Relaxed point defects in CuPS (Pbcn)

Each is one defect in a periodic cell, named by the atoms that it adds and removes. Nearby atoms may have rearranged, and its site needn't be the most stable one. Unless it was free, the lattice is the bulk crystal's, which may come from another functional.

One interstitial P atom (Cu32P33S32, charge +3), loosely relaxed in r2SCAN:
97
Lattice="0 12.5061 0 -11.1371 6.2531 0 0 6.2531 11.9214" pbc="T T T"
S -1.806 4.412 0.173
S -3.784 7.495 0.18
S -1.804 10.659 0.176
S -3.757 13.793 0.162
P -5.498 4.182 0.34
P -0.067 7.318 0.326
P -0.089 1.086 0.354
P -5.502 10.434 0.354
Cu -9.369 10.317 0.511
Cu -7.354 13.453 0.499
Cu -9.364 16.593 0.534
Cu -7.359 7.188 0.554
Cu -1.75 4.072 2.446
Cu -1.75 10.289 2.442
Cu -3.769 13.446 2.445
Cu -3.796 7.157 2.477
P -5.653 10.412 2.625
P -11.047 13.584 2.607
P -5.665 16.678 2.613
P -11.04 19.82 2.64
S -7.386 7.49 2.815
S -9.318 10.629 2.78
S -7.402 13.736 2.769
S -9.32 16.91 2.807
S -3.763 4.96 3.141
S -1.804 8.097 3.137
S -3.748 11.224 3.088
S -1.792 14.38 3.188
P -0.046 5.203 3.297
P -5.494 8.295 3.326
P -0.074 11.438 3.316
P -5.514 14.548 3.257
Cu -9.358 8.444 3.512
Cu -7.344 11.555 3.471
Cu -9.365 14.713 3.489
Cu -7.332 17.811 3.529
Cu -3.747 11.254 5.325
Cu -3.796 5.323 5.382
Cu -1.785 8.431 5.408
P -5.759 14.532 5.53
Cu -1.823 14.713 5.484
P -5.676 8.265 5.6
P -10.909 11.545 5.559
P -11.026 17.718 5.593
S -7.332 11.254 5.763
S -9.33 14.458 5.771
S -7.285 17.456 5.785
S -9.325 20.647 5.793
S -3.928 13.482 5.924
S -1.688 4.574 6.074
S -3.786 7.509 6.129
S -1.743 10.622 6.155
P -0.055 7.373 6.277
P -5.503 10.381 6.308
P -0.054 13.577 6.303
P -5.35 16.597 6.374
Cu -9.305 10.351 6.492
Cu -7.415 13.462 6.503
Cu -9.302 16.659 6.494
Cu -7.361 19.639 6.494
P -3.173 15.218 7.284
Cu -3.789 7.24 8.412
Cu -1.764 10.336 8.425
Cu -1.781 16.678 8.42
Cu -3.834 13.413 8.472
P -5.682 10.446 8.584
P -11.056 13.61 8.57
P -5.67 16.731 8.625
P -10.99 19.804 8.593
S -9.354 10.661 8.765
S -7.41 13.777 8.771
S -9.331 16.912 8.771
S -7.383 20.041 8.761
S -1.804 8.142 9.111
S -3.774 11.257 9.105
S -1.742 14.36 9.18
S -3.794 17.573 9.178
P -0.06 5.261 9.317
P -5.496 8.34 9.292
P -0.075 11.441 9.304
P -5.561 14.607 9.334
Cu -7.371 11.581 9.458
Cu -9.384 14.717 9.484
Cu -7.363 17.859 9.486
Cu -9.356 20.973 9.477
Cu -1.765 8.467 11.39
Cu -3.803 11.543 11.379
Cu -1.805 14.717 11.489
Cu -3.803 17.827 11.455
P -5.669 14.549 11.609
P -11.049 17.704 11.576
P -5.652 20.818 11.57
P -11.05 23.975 11.594
S -7.371 11.239 11.741
S -9.333 14.367 11.749
S -9.331 20.646 11.74
S -7.376 17.486 11.756

One interstitial P atom (Cu32P33S32, charge -1), relaxed in r2SCAN:
97
Lattice="0 12.5061 0 -11.1371 6.2531 0 0 6.2531 11.9214" pbc="T T T"
S -3.764 7.554 0.145
S -1.748 10.68 0.133
S -1.837 4.526 0.198
S -3.837 13.772 0.23
P -5.489 4.223 0.311
P -0.069 7.345 0.312
P -5.46 10.47 0.304
Cu -9.391 16.716 0.435
P -0.138 1.197 0.472
Cu -7.361 7.261 0.507
Cu -9.353 10.371 0.474
Cu -7.332 13.465 0.543
Cu -3.751 7.245 2.437
Cu -1.747 10.364 2.404
Cu -1.776 4.1 2.451
Cu -3.779 13.462 2.513
P -5.63 10.452 2.586
P -11.06 13.596 2.58
P -5.642 16.726 2.603
S -9.314 10.678 2.749
S -9.355 16.966 2.727
P -11.052 19.908 2.679
S -7.363 7.549 2.796
S -7.357 13.83 2.795
S -3.755 5.045 3.132
S -3.743 11.258 3.135
S -1.778 8.166 3.165
S -1.812 14.428 3.214
P -0.073 5.232 3.267
P -5.458 8.346 3.308
P -0.089 11.509 3.305
P -5.464 14.624 3.327
Cu -7.318 11.623 3.376
Cu -9.377 14.756 3.421
Cu -9.336 8.494 3.533
Cu -7.353 17.844 3.451
Cu -3.737 5.297 5.419
Cu -3.728 11.535 5.414
Cu -1.723 8.377 5.488
P -11 11.44 5.484
Cu -1.749 14.695 5.497
P -5.612 8.311 5.604
P -5.623 14.594 5.602
P -11.011 17.694 5.572
S -7.243 11.278 5.661
S -9.262 14.383 5.677
S -7.322 17.506 5.749
S -9.306 20.62 5.805
S -1.734 4.411 6.125
S -1.752 10.613 6.121
S -3.76 13.763 6.121
S -3.744 7.508 6.164
Cu -9.266 10.336 6.285
P -5.428 10.431 6.281
P -11.109 13.518 6.277
P -0.063 13.531 6.304
P -5.445 16.712 6.297
Cu -9.314 16.575 6.429
Cu -7.31 13.478 6.486
Cu -7.316 19.716 6.484
Cu -1.756 10.184 8.37
P -9.241 11.201 8.357
P -10.346 13.112 8.366
Cu -3.8 13.389 8.401
Cu -1.574 16.609 8.38
Cu -3.851 7.182 8.484
P -5.641 10.431 8.571
P -5.652 16.712 8.575
P -11.103 19.621 8.574
S -9.325 16.847 8.721
S -7.277 13.805 8.769
S -7.436 20.042 8.752
S -3.72 11.192 9.064
S -1.817 14.226 9.084
S -3.748 17.458 9.076
P -5.536 8.324 9.28
P -0.102 11.296 9.276
P -5.419 14.612 9.267
S -10.639 22.554 9.341
P -0.975 6.196 9.425
S -1.952 8.109 9.356
Cu -7.314 11.59 9.406
Cu -7.369 17.834 9.414
Cu -9.291 14.711 9.475
Cu -9.42 20.635 9.554
Cu -3.818 11.593 11.318
Cu -1.751 14.716 11.345
Cu -3.747 17.816 11.359
P -11.087 24.193 11.439
P -5.643 14.603 11.546
P -11.058 17.719 11.545
Cu -1.874 8.575 11.609
P -5.679 20.853 11.566
S -7.361 11.287 11.686
S -9.364 14.42 11.746
S -7.34 17.531 11.71
S -9.309 20.665 11.826

One interstitial P atom (Cu32P33S32, charge -3), loosely relaxed in r2SCAN:
97
Lattice="0 12.5061 0 -11.1371 6.2531 0 0 6.2531 11.9214" pbc="T T T"
S -3.815 7.56 0.139
S -3.752 13.827 0.113
S -1.82 4.426 0.182
S -1.751 10.632 0.229
P -0.089 1.082 0.346
P -5.46 4.239 0.318
P -0.101 7.32 0.333
P -5.49 10.461 0.356
Cu -7.327 7.233 0.456
Cu -7.331 13.518 0.454
Cu -9.392 10.363 0.565
Cu -9.346 16.608 0.561
Cu -3.709 13.314 2.345
Cu -3.818 7.119 2.431
Cu -1.783 4.057 2.478
Cu -1.702 10.252 2.499
P -5.648 16.559 2.546
P -5.633 10.409 2.63
P -11.053 13.527 2.614
P -11.058 19.775 2.618
S -7.393 13.722 2.717
S -7.353 7.449 2.769
S -9.334 10.602 2.845
S -9.289 16.899 2.833
S -1.816 8.044 3.135
S -3.712 11.168 3.142
S -1.803 14.332 3.126
S -3.797 4.925 3.167
P -5.41 14.387 3.213
P -0.078 5.168 3.344
P -5.48 8.295 3.308
P -0.046 11.414 3.373
Cu -9.373 14.679 3.435
Cu -9.349 8.37 3.475
Cu -7.324 11.552 3.483
Cu -7.242 17.75 3.539
P -5.651 14.474 5.304
Cu -1.821 8.389 5.417
Cu -3.768 11.514 5.415
Cu -1.786 14.629 5.418
Cu -3.855 5.153 5.483
P -5.656 8.303 5.594
P -11.059 11.438 5.634
S -9.391 14.382 5.715
P -11.007 17.651 5.67
S -7.374 11.183 5.768
S -7.244 17.51 5.832
S -9.323 20.593 5.763
S -3.789 13.718 6.025
S -1.805 4.347 6.128
S -3.806 7.435 6.075
S -1.785 10.6 6.126
P -0.111 7.314 6.305
P -5.471 10.444 6.289
Cu -7.363 13.409 6.302
P -0.081 13.533 6.295
Cu -9.383 10.293 6.499
Cu -9.244 16.597 6.516
Cu -7.331 19.707 6.498
P -5.463 16.55 6.579
P -6.972 14.942 7.953
Cu -3.805 7.343 8.342
Cu -3.737 13.577 8.314
Cu -1.774 10.43 8.404
Cu -1.754 16.614 8.404
P -0.014 7.425 8.605
P -5.638 10.497 8.555
P -11.032 19.808 8.571
S -9.424 10.525 8.778
S -8.098 13.332 8.759
S -9.259 16.958 8.811
P -5.431 17.088 8.839
S -7.386 20.128 8.752
S -1.892 8.249 9.084
S -3.759 11.382 9.056
S -1.755 14.41 9.083
P -5.242 14.936 9.223
S -3.502 17.796 9.229
P -0.088 5.243 9.301
P -5.474 8.399 9.256
P -0.056 11.465 9.294
Cu -7.39 11.376 9.483
Cu -9.387 20.897 9.498
Cu -9.587 14.842 9.606
Cu -7.303 18.007 9.605
Cu -3.787 11.599 11.341
Cu -1.757 8.474 11.366
Cu -1.791 14.688 11.372
P -5.681 14.648 11.459
Cu -3.742 17.836 11.511
P -5.633 20.878 11.535
P -11.065 17.72 11.573
P -11.023 23.979 11.578
S -7.366 11.247 11.739
S -9.355 20.654 11.748
S -9.349 14.415 11.802
S -7.39 17.525 11.845

One interstitial P atom (Cu32P33S32, charge -2, atomic moments summing to 0.5 μB), loosely relaxed in r2SCAN:
97
Lattice="0 12.5061 0 -11.1371 6.2531 0 0 6.2531 11.9214" pbc="T T T"
S -3.81 7.547 0.141
S -3.744 13.798 0.11
S -1.817 4.418 0.187
S -1.754 10.623 0.211
P -0.084 1.067 0.343
P -5.458 4.197 0.333
P -0.096 7.311 0.339
P -5.484 10.45 0.349
Cu -7.327 7.221 0.475
Cu -9.389 10.343 0.549
Cu -7.326 13.485 0.457
Cu -9.352 16.596 0.549
Cu -3.815 7.139 2.432
Cu -3.72 13.34 2.357
Cu -1.777 4.058 2.478
Cu -1.723 10.262 2.482
P -5.632 10.412 2.621
P -11.052 13.533 2.612
P -5.634 16.58 2.589
P -11.053 19.786 2.621
S -7.389 13.728 2.722
S -7.353 7.447 2.781
S -9.338 10.604 2.829
S -9.3 16.902 2.824
S -1.812 8.056 3.135
S -3.722 11.186 3.143
S -1.799 14.336 3.13
S -3.781 4.945 3.178
P -5.426 14.434 3.196
P -0.076 5.172 3.343
P -5.483 8.302 3.313
P -0.058 11.42 3.352
Cu -9.37 14.684 3.44
Cu -9.347 8.378 3.484
Cu -7.333 11.55 3.457
Cu -7.263 17.745 3.549
Cu -1.809 8.417 5.415
Cu -3.781 11.54 5.409
P -5.672 14.565 5.359
Cu -1.797 14.642 5.421
Cu -3.832 5.197 5.49
P -5.651 8.313 5.596
P -11.05 11.45 5.628
P -11.023 17.678 5.641
S -7.363 11.191 5.747
S -9.39 14.396 5.716
S -7.268 17.519 5.846
S -9.331 20.608 5.772
S -3.816 13.747 6.033
S -1.793 4.359 6.123
S -3.792 7.467 6.083
S -1.793 10.628 6.122
P -0.11 7.325 6.302
P -5.468 10.442 6.289
Cu -7.348 13.408 6.328
P -0.087 13.55 6.295
Cu -9.374 10.312 6.5
Cu -9.283 16.606 6.509
P -5.464 16.594 6.548
Cu -7.333 19.723 6.494
P -6.991 14.96 8.012
Cu -3.737 13.556 8.323
Cu -3.791 7.339 8.351
Cu -1.789 10.424 8.401
Cu -1.738 16.596 8.396
P -0.007 7.417 8.594
P -5.632 10.472 8.571
P -11.041 19.807 8.575
S -8.084 13.281 8.683
S -7.388 20.121 8.748
S -9.416 10.511 8.781
S -9.281 16.962 8.806
P -5.429 17.065 8.85
S -1.877 8.242 9.092
S -3.766 11.367 9.076
S -1.763 14.406 9.088
P -5.243 14.912 9.245
S -3.499 17.772 9.191
P -0.079 5.234 9.291
P -5.473 8.372 9.259
P -0.073 11.465 9.294
Cu -7.383 11.353 9.507
Cu -9.388 20.882 9.503
Cu -9.553 14.82 9.572
Cu -7.305 18.004 9.594
Cu -1.752 8.468 11.377
Cu -3.795 11.582 11.362
Cu -1.788 14.675 11.376
P -5.679 14.629 11.477
Cu -3.741 17.814 11.474
P -5.625 20.843 11.533
P -11.064 17.712 11.572
P -11.026 23.969 11.567
S -7.355 11.233 11.76
S -9.339 14.396 11.783
S -7.386 17.502 11.83
S -9.346 20.637 11.752

One interstitial S atom (Cu32P32S33, charge +2), loosely relaxed in r2SCAN:
97
Lattice="0 12.5061 0 -11.1371 6.2531 0 0 6.2531 11.9214" pbc="T T T"
S -1.778 10.617 0.147
S -1.786 4.398 0.164
S -3.756 7.51 0.157
S -3.742 13.808 0.183
P -5.478 4.183 0.325
P -0.035 7.294 0.323
P -0.066 1.077 0.371
P -5.485 10.42 0.381
Cu -7.328 7.19 0.54
Cu -9.329 10.304 0.506
Cu -7.318 13.446 0.526
Cu -9.319 16.568 0.537
Cu -1.747 4.07 2.441
Cu -3.761 7.183 2.444
Cu -1.754 10.295 2.428
Cu -3.753 13.437 2.471
P -5.643 10.415 2.641
P -11.012 13.571 2.589
P -5.652 16.67 2.599
P -11.024 19.816 2.648
S -7.36 7.501 2.802
S -9.282 10.618 2.776
S -7.351 13.73 2.79
S -9.303 16.886 2.802
S -3.766 4.981 3.1
S -1.768 8.094 3.136
S -3.742 11.227 3.121
S -1.777 14.364 3.184
P -0.018 5.19 3.27
P -5.467 8.301 3.322
P -0.061 11.412 3.307
P -5.474 14.56 3.317
Cu -9.334 8.433 3.522
Cu -7.324 11.555 3.511
Cu -9.321 14.684 3.47
Cu -7.325 17.822 3.47
Cu -3.892 5.37 5.349
Cu -1.756 8.441 5.409
Cu -3.809 11.462 5.375
P -10.994 11.506 5.536
Cu -1.82 14.557 5.471
P -5.662 8.304 5.591
P -5.695 14.542 5.592
P -11.032 17.623 5.571
S -9.303 14.397 5.742
S -7.34 17.493 5.749
S -1.807 4.548 5.845
S -7.392 11.238 5.792
S -9.32 20.613 5.799
S -3.77 7.541 6.112
S -1.797 10.63 6.126
S -3.86 13.65 6.085
P -0.04 7.356 6.278
P -5.519 10.423 6.297
P -0.025 13.468 6.279
P -5.474 16.682 6.305
Cu -9.397 10.323 6.497
Cu -7.377 13.45 6.51
Cu -9.311 16.571 6.466
Cu -7.333 19.694 6.502
S -1.715 15.563 7.597
Cu -3.759 7.263 8.383
Cu -1.769 10.309 8.396
Cu -3.904 13.337 8.361
P -5.688 10.412 8.576
P -10.997 13.669 8.568
P -5.749 16.656 8.576
P -11.003 19.677 8.588
S -9.279 16.831 8.74
S -9.392 10.618 8.775
S -7.356 13.714 8.775
Cu -2.006 17.296 8.836
S -7.376 19.99 8.765
S -1.769 8.139 9.113
S -3.796 11.183 9.102
S -1.805 13.916 9.245
P -5.503 8.334 9.281
P -0.02 11.345 9.269
P -5.48 14.559 9.301
S -4.056 17.702 9.267
P -0.004 5.361 9.388
Cu -7.388 11.523 9.449
Cu -9.29 14.692 9.493
Cu -7.394 17.821 9.485
Cu -9.391 20.91 9.47
Cu -1.745 8.45 11.394
Cu -3.783 11.542 11.37
Cu -1.747 14.687 11.406
Cu -3.787 17.843 11.53
P -5.641 14.553 11.579
P -11.023 17.67 11.555
P -5.64 20.814 11.564
P -11.003 23.973 11.64
S -7.353 11.238 11.732
S -7.346 17.488 11.75
S -9.3 20.623 11.737
S -9.307 14.353 11.752

One interstitial S atom (Cu32P32S33, charge -2), loosely relaxed in r2SCAN:
97
Lattice="0 12.5061 0 -11.1371 6.2531 0 0 6.2531 11.9214" pbc="T T T"
S -1.799 4.438 0.168
S -3.795 7.549 0.18
S -1.797 10.693 0.189
S -3.765 13.854 0.218
P -5.495 4.219 0.335
P -0.106 1.086 0.366
P -0.051 7.346 0.371
P -5.523 10.451 0.364
Cu -7.366 7.223 0.535
Cu -9.354 10.357 0.475
Cu -7.331 13.489 0.506
Cu -9.376 16.627 0.517
Cu -1.713 10.273 2.445
Cu -1.734 4.099 2.46
Cu -3.806 7.192 2.477
Cu -3.792 13.479 2.528
P -5.666 10.413 2.619
P -11.001 13.592 2.617
P -5.698 16.711 2.613
P -11.085 19.838 2.67
S -7.393 7.501 2.799
S -9.277 10.628 2.753
S -7.396 13.765 2.772
S -9.355 16.94 2.792
S -3.735 11.203 2.992
S -3.773 4.987 3.105
S -1.784 8.088 3.147
P -5.512 8.305 3.345
P -11.133 11.483 3.276
S -1.823 14.411 3.253
P -5.518 14.603 3.333
P -0.094 11.468 3.359
Cu -9.373 8.434 3.519
Cu -7.318 11.579 3.491
Cu -9.348 14.736 3.515
Cu -7.364 17.815 3.569
Cu -3.731 11.027 5.196
Cu -3.718 5.391 5.323
Cu -1.818 8.473 5.42
P -10.874 11.633 5.516
Cu -1.663 14.859 5.504
P -5.742 8.187 5.623
P -5.867 14.523 5.557
P -11.031 17.759 5.635
S -7.327 11.224 5.775
S -9.362 14.567 5.805
S -7.271 17.423 5.78
S -9.306 20.659 5.804
S -4.509 13.061 5.926
S -1.587 4.695 6.047
S -3.802 7.515 6.132
S -1.77 10.659 6.18
P -0.054 7.426 6.255
P -5.503 10.284 6.277
P -0.06 13.621 6.343
Cu -9.313 10.368 6.437
P -4.853 16.358 6.474
Cu -9.292 16.781 6.486
Cu -7.393 19.55 6.488
Cu -7.558 13.448 6.55
S -3.191 15.238 7.174
Cu -4.022 13.378 8.226
Cu -3.769 7.222 8.412
Cu -1.746 10.344 8.462
Cu -1.915 16.664 8.483
P -5.65 10.432 8.566
P -11.063 13.546 8.557
P -5.62 16.694 8.576
P -10.943 19.766 8.638
S -9.362 10.633 8.731
S -7.429 13.765 8.799
S -9.276 16.821 8.788
S -7.341 20.032 8.758
S -1.793 8.128 9.101
S -3.757 11.27 9.087
P -0.129 5.172 9.256
P -5.456 8.349 9.283
P -5.529 14.569 9.333
S -3.834 17.625 9.302
P -11.131 17.672 9.278
Cu -7.359 11.552 9.413
S -1.634 14.093 9.354
Cu -7.325 17.828 9.404
Cu -9.402 14.64 9.482
Cu -9.296 20.96 9.466
Cu -1.769 8.475 11.387
Cu -3.806 11.578 11.366
Cu -1.766 14.74 11.525
Cu -3.827 17.881 11.541
P -5.684 14.588 11.57
P -11.042 17.741 11.562
P -5.647 20.861 11.563
P -11.061 23.994 11.556
S -7.374 11.266 11.715
S -7.367 17.527 11.707
S -9.315 20.67 11.743
S -9.356 14.388 11.76

One interstitial S atom (Cu32P32S33, charge -1, atomic moments summing to 0.8 μB), relaxed in r2SCAN:
97
Lattice="0 12.5061 0 -11.1371 6.2531 0 0 6.2531 11.9214" pbc="T T T"
S -1.797 4.429 0.181
S -3.782 7.523 0.19
S -1.802 10.663 0.18
S -3.761 13.817 0.206
P -5.496 4.197 0.341
P -0.104 1.073 0.361
P -0.047 7.325 0.373
P -5.518 10.439 0.359
Cu -7.355 7.206 0.544
Cu -9.349 10.333 0.486
Cu -7.331 13.475 0.497
Cu -9.377 16.617 0.52
Cu -1.721 10.278 2.445
Cu -1.731 4.092 2.47
Cu -3.8 7.185 2.486
Cu -3.789 13.464 2.514
P -5.662 10.41 2.622
P -11.007 13.587 2.625
P -5.683 16.689 2.621
P -11.08 19.826 2.662
S -7.389 7.49 2.808
S -9.285 10.621 2.764
S -7.396 13.755 2.761
S -9.343 16.93 2.797
S -3.737 11.208 3.026
S -3.769 4.978 3.111
S -1.783 8.091 3.148
S -1.82 14.398 3.233
P 0 5.22 3.296
P -5.507 8.299 3.344
P -5.514 14.58 3.318
P -0.086 11.459 3.353
Cu -9.372 8.426 3.519
Cu -7.324 11.573 3.481
Cu -9.342 14.726 3.515
Cu -7.346 17.796 3.564
Cu -3.733 11.11 5.235
Cu -3.783 5.419 5.317
Cu -1.813 8.48 5.419
P -10.868 11.625 5.543
Cu -1.656 14.865 5.469
P -5.727 8.202 5.62
P -5.9 14.538 5.556
P -11.031 17.764 5.629
S -7.325 11.224 5.766
S -9.358 14.553 5.808
S -7.269 17.426 5.792
S -9.303 20.66 5.804
S -1.616 4.697 6.023
S -3.794 7.531 6.143
S -4.511 13.099 6.069
S -1.763 10.664 6.182
P -0.058 7.429 6.261
P -5.499 10.298 6.282
P -0.058 13.627 6.334
P -5.035 16.435 6.417
Cu -9.308 10.364 6.46
Cu -9.3 16.763 6.493
Cu -7.387 19.57 6.494
Cu -7.556 13.417 6.557
S -3.258 15.261 7.057
Cu -3.878 13.442 8.319
Cu -1.897 16.691 8.298
Cu -3.764 7.233 8.428
Cu -1.747 10.346 8.462
P -5.655 10.44 8.571
P -11.053 13.564 8.561
P -5.632 16.712 8.585
P -10.962 19.778 8.632
S -9.373 10.632 8.745
S -7.393 13.776 8.801
S -9.29 16.845 8.79
S -7.343 20.042 8.756
S -1.784 8.138 9.114
S -3.759 11.265 9.1
S -3.81 17.604 9.242
P -0.13 5.193 9.251
P -5.458 8.352 9.288
P -0.011 11.428 9.296
S -1.659 14.207 9.287
Cu -7.368 11.564 9.419
P -5.507 14.595 9.351
Cu -7.333 17.845 9.415
Cu -9.38 14.653 9.483
Cu -9.303 20.953 9.473
Cu -1.77 8.469 11.401
Cu -3.806 11.557 11.375
Cu -1.761 14.698 11.503
Cu -3.819 17.843 11.494
P -5.667 14.572 11.59
P -11.037 17.721 11.578
P -5.639 20.843 11.565
P -11.068 23.977 11.56
S -7.37 11.252 11.722
S -7.366 17.511 11.713
S -9.316 20.657 11.748
S -9.347 14.366 11.76

Cu in place of one P atom (Cu33P31S32, charge -2), relaxed in r2SCAN:
96
Lattice="0 12.5061 0 -11.1371 6.2531 0 0 6.2531 11.9214" pbc="T T T"
S -1.87 4.262 0.135
S -3.754 7.484 0.194
S -1.741 10.566 0.232
S -3.776 13.718 0.168
P -0.096 1.053 0.343
P -5.492 4.181 0.349
P -5.5 10.447 0.352
Cu -7.363 7.255 0.546
Cu -9.481 10.426 0.467
Cu -10.949 13.455 0.469
Cu -7.399 13.518 0.534
Cu -9.31 16.631 0.553
Cu -1.773 4.119 2.429
Cu -3.783 7.217 2.505
Cu -1.794 10.328 2.518
Cu -3.821 13.482 2.467
P -5.687 10.445 2.631
P -11.108 13.639 2.65
P -5.683 16.693 2.629
P -11.066 19.835 2.629
S -7.408 7.539 2.824
S -9.415 10.685 2.78
S -7.438 13.789 2.827
S -9.359 16.896 2.829
S -3.797 11.277 3.147
S -1.815 14.399 3.139
S -3.784 4.996 3.152
P -0.14 5.299 3.348
S -1.857 8.166 3.278
P -5.498 8.334 3.326
P -0.097 11.467 3.34
P -5.531 14.582 3.332
Cu -9.397 8.491 3.499
Cu -7.405 11.571 3.454
Cu -7.377 17.837 3.474
Cu -9.41 14.697 3.603
Cu -3.811 5.264 5.428
Cu -3.821 11.54 5.422
Cu -1.771 14.668 5.425
Cu -1.797 8.416 5.54
P -5.663 8.304 5.609
P -11.075 11.437 5.613
P -5.661 14.557 5.618
P -11.074 17.693 5.611
S -7.381 11.22 5.773
S -7.373 17.465 5.776
S -9.346 20.609 5.775
S -9.333 14.344 5.858
S -1.83 10.649 6.133
S -3.78 13.76 6.134
S -1.823 4.369 6.161
S -3.809 7.484 6.172
P -0.09 7.288 6.346
P -5.503 10.422 6.308
P -0.092 13.542 6.315
P -5.5 16.673 6.323
Cu -9.383 10.318 6.475
Cu -7.334 13.43 6.512
Cu -9.387 16.572 6.469
Cu -7.353 19.689 6.456
Cu -1.797 10.277 8.396
Cu -3.794 13.416 8.434
Cu -1.754 16.528 8.445
Cu -3.804 7.141 8.467
P -5.665 10.395 8.595
P -11.063 13.511 8.617
P -5.669 16.659 8.615
P -11.018 19.743 8.581
S -9.346 16.835 8.741
S -7.356 19.964 8.725
S -9.337 10.629 8.755
S -7.37 13.73 8.792
S -1.812 8.073 9.112
S -3.774 11.212 9.108
S -1.77 14.297 9.093
S -3.759 17.45 9.131
P -0.077 5.154 9.328
P -5.494 8.289 9.307
P -0.107 11.359 9.296
P -5.482 14.551 9.312
Cu -9.345 20.902 9.414
Cu -7.348 11.523 9.472
Cu -9.38 14.648 9.483
Cu -7.379 17.776 9.472
Cu -1.907 14.783 11.272
Cu -1.796 8.358 11.379
Cu -3.795 11.51 11.401
Cu -3.744 17.733 11.417
P -0.078 11.529 11.47
P -5.635 14.558 11.601
S -9.222 20.814 11.648
P -5.663 20.778 11.59
P -11.005 23.943 11.609
S -7.333 11.308 11.763
S -9.355 14.418 11.769
S -7.39 17.502 11.765

Cu in place of one P atom (Cu33P31S32, charge -4), relaxed in r2SCAN:
96
Lattice="0 12.5061 0 -11.1371 6.2531 0 0 6.2531 11.9214" pbc="T T T"
S -1.795 4.064 0.143
S -1.797 10.684 0.225
S -3.886 13.712 0.168
P -0.095 1.027 0.339
P -5.441 4.266 0.323
P -5.622 10.436 0.272
S -2.778 7.205 0.352
Cu -0.393 7.148 0.471
Cu -7.402 7.254 0.536
Cu -9.395 10.376 0.465
Cu -7.542 13.695 0.479
Cu -9.32 16.565 0.531
Cu -1.761 4.108 2.439
Cu -3.65 7.299 2.437
Cu -1.788 10.313 2.502
Cu -3.821 13.472 2.464
P -5.708 10.431 2.565
P -11.1 13.603 2.647
P -5.64 16.72 2.62
P -11.065 19.824 2.618
S -7.38 7.522 2.807
S -9.415 10.681 2.79
S -7.415 13.802 2.806
S -9.345 16.887 2.825
S -3.811 11.261 3.115
S -3.757 5.015 3.182
P -5.435 8.317 3.225
S -1.814 14.379 3.155
P -0.09 11.457 3.321
P -5.509 14.606 3.319
P -0.14 5.298 3.382
S -1.776 8.203 3.405
Cu -7.401 11.572 3.445
Cu -9.386 8.48 3.467
Cu -7.354 17.832 3.464
Cu -9.39 14.676 3.564
Cu -3.824 11.55 5.395
Cu -1.772 14.655 5.443
Cu -3.803 5.26 5.461
P -5.638 8.316 5.554
Cu -1.759 8.469 5.635
P -11.069 11.425 5.642
P -5.666 14.572 5.607
P -11.055 17.694 5.592
S -7.371 11.223 5.768
S -9.333 14.328 5.836
S -7.371 17.486 5.771
S -9.333 20.624 5.756
S -3.8 13.765 6.149
S -1.818 4.363 6.193
S -3.798 7.502 6.169
S -1.826 10.708 6.158
P -5.493 10.424 6.297
P -0.068 13.532 6.301
P -5.509 16.68 6.343
P -0.079 7.28 6.378
Cu -9.376 16.563 6.449
Cu -7.334 19.727 6.445
Cu -9.368 10.326 6.503
Cu -7.328 13.435 6.507
Cu -1.81 10.263 8.424
Cu -3.824 7.153 8.453
Cu -3.851 13.411 8.48
Cu -1.763 16.527 8.505
P -5.666 10.411 8.595
P -11.047 13.504 8.635
P -5.694 16.656 8.632
P -11.019 19.706 8.566
S -9.344 16.82 8.723
S -7.38 19.997 8.725
S -9.346 10.598 8.781
S -7.384 13.724 8.765
S -1.78 14.286 8.977
S -1.818 8.049 9.106
S -3.777 11.21 9.139
S -3.78 17.467 9.107
P -5.505 8.311 9.3
P -0.107 11.328 9.34
P -0.073 5.158 9.351
P -5.511 14.569 9.418
Cu -7.365 11.531 9.463
Cu -9.366 14.64 9.484
Cu -7.397 17.787 9.487
Cu -9.381 20.86 9.485
Cu -1.883 15.037 11.055
Cu -1.845 8.208 11.364
Cu -3.852 17.748 11.378
P -0.036 11.401 11.513
Cu -3.652 11.52 11.473
P -5.708 14.639 11.605
P -5.73 20.877 11.582
P -11.009 23.942 11.627
S -9.561 20.714 11.704
S -7.345 11.299 11.764
S -9.36 14.4 11.767
S -7.468 17.687 11.791
